Relaxed structures from a DFT study of gaseous B(NH3); name: ammineboron

They can include metastable forms and fragments. An ion may have rearranged or come apart. Learned potentials proposed many of the starting structures.

The neutral form of B(NH3) (1 B, 3 H and 1 N atoms, doublet), relaxed in ωB97X-D3(BJ):
5
pbc="F F F"
B -0.753 0.906 1.07
N 0.08 -0.089 -0.064
H -0.101 -1.085 0.053
H 1.085 0.074 -0.096
H -0.311 0.195 -0.963

The cation of B(NH3) (1 B, 3 H and 1 N atoms, charge +1, singlet), relaxed in ωB97X-D3(BJ):
5
pbc="F F F"
B -0.814 0.939 0.838
N 0.053 -0.061 -0.054
H 0.701 -0.61 0.53
H -0.553 -0.723 -0.563
H 0.613 0.454 -0.75

The anion of B(NH3) (1 B, 3 H and 1 N atoms, charge -1, singlet), relaxed in ωB97X-D3(BJ):
5
pbc="F F F"
B -0.575 0.317 0.129
N -1.67 0.938 0.372
H 2.704 -1.518 -0.603
H -2.518 1.42 0.56
H 2.059 -1.157 -0.458
